Relaxed crystal structures

Cs2PbO3 (Cmc21), relaxed in PBE:
{"group": "Cmc2_1", "cell": {"a": 11.601, "b": 7.892, "c": 6.205}, "sites": [["Cs", "8b", 0.3378, 0.1446, 0.25], ["Pb", "4a", 0, 0.0885, 0.2709], ["O", "8b", 0.1238, 0.0113, 0.0156], ["O", "4a", 0, 0.3487, 0.3083]]}

Cs2HgO2 (I4/mmm), relaxed in PBE:
{"group": "I4/mmm", "cell": {"a": 4.548, "c": 14.521}, "sites": [["Cs", "4e", 0, 0, 0.3364], ["Hg", "2a", 0, 0, 0], ["O", "4e", 0, 0, 0.1366]]}

Cs2PdO2 (Cmcm), relaxed in PBE:
{"group": "Cmcm", "cell": {"a": 10.743, "b": 7.594, "c": 6.28}, "sites": [["Cs", "8g", 0.3209, 0.156, 0.25], ["Pd", "4c", 0, 0.0176, 0.25], ["O", "8e", 0.1265, 0, 0]]}

Cs2CdO2 (I4/mmm), relaxed in PBE:
{"group": "I4/mmm", "cell": {"a": 4.515, "c": 14.675}, "sites": [["Cs", "4e", 0, 0, 0.3341], ["Cd", "2a", 0, 0, 0], ["O", "4e", 0, 0, 0.1343]]}

Cs3BiO4 (P-421c), relaxed in PBE:
{"group": "P-42_1c", "cell": {"a": 7.415, "c": 8.146}, "sites": [["Cs", "4d", 0, 0.5, 0.3151], ["Cs", "2a", 0, 0, 0], ["Bi", "2b", 0, 0, 0.5], ["O", "8e", 0.3178, 0.3689, 0.1435]]}

CsAuO (I4/mmm), relaxed in PBE:
{"group": "I4/mmm", "cell": {"a": 10.372, "c": 6.323}, "sites": [["Cs", "8j", 0.1991, 0.5, 0], ["Au", "8h", 0.1444, 0.1444, 0], ["O", "8i", 0.2791, 0, 0]]}
